Relaxed point defects in CaTl2Te2 (R-3m)

Each is one defect in a periodic cell, named by the atoms that it adds and removes. Nearby atoms may have rearranged, and its site needn't be the most stable one. Unless it was free, the lattice is the bulk crystal's, which may come from another functional.

One Ca vacancy (Ca11Te24Tl24), relaxed in r2SCAN+rVV10:
59
Lattice="-9.1792 2.6498 -9.3478 -11.474 -6.6245 -18.6957 -4.5896 -10.5992 9.3478" pbc="T T T"
Tl -20.633 -6.544 -24.533
Tl -15.999 -4.018 -22.251
Te -20.646 -9.272 -20.488
Te -18.364 -5.299 -20.473
Te -13.806 -5.288 -20.482
Ca -16.038 -6.626 -18.695
Te -20.635 -11.914 -16.903
Te -18.361 -7.952 -16.904
Te -13.798 -7.965 -16.908
Te -16.07 -3.98 -16.891
Tl -13.69 -5.322 -15.186
Tl -22.952 -13.252 -15.127
Tl -18.351 -13.267 -15.1
Tl -15.992 -9.234 -15.148
Tl -18.325 -10.582 -12.953
Tl -13.748 -10.584 -12.951
Tl -16.038 -6.617 -12.951
Tl -11.455 -6.614 -12.916
Tl -13.752 -2.661 -12.943
Tl -9.184 -2.572 -12.903
Te -16.052 -11.92 -11.151
Te -13.764 -7.948 -11.134
Te -11.476 -3.979 -11.125
Te -6.883 -3.974 -11.145
Te -9.187 -0.037 -11.134
Ca -18.349 -13.263 -9.349
Ca -13.776 -13.271 -9.348
Ca -16.079 -9.284 -9.348
Ca -11.468 -9.282 -9.348
Ca -13.771 -5.292 -9.348
Ca -9.159 -5.288 -9.348
Ca -11.462 -1.302 -9.346
Te -16.054 -14.535 -7.564
Te -18.356 -10.599 -7.553
Te -13.763 -10.594 -7.569
Te -11.474 -6.626 -7.564
Te -9.186 -2.653 -7.544
Tl -16.058 -12.001 -5.795
Tl -11.485 -11.911 -5.752
Tl -13.781 -7.959 -5.779
Tl -9.201 -7.957 -5.746
Tl -11.49 -3.991 -5.748
Tl -6.912 -3.99 -5.742
Tl -6.886 -1.305 -3.593
Tl -2.289 -1.322 -3.571
Tl -11.549 -9.249 -3.509
Tl -9.246 -5.339 -3.549
Te -9.169 -10.592 -1.804
Te -11.439 -6.606 -1.788
Te -6.877 -6.622 -1.793
Te -4.604 -2.659 -1.791
Ca -11.481 -11.909 -0.001
Ca -9.199 -7.946 0
Ca -6.883 -3.975 0
Te -11.432 -9.286 1.786
Te -6.875 -9.274 1.779
Te -4.592 -5.302 1.791
Tl -9.24 -10.558 3.554
Tl -4.604 -8.029 5.839
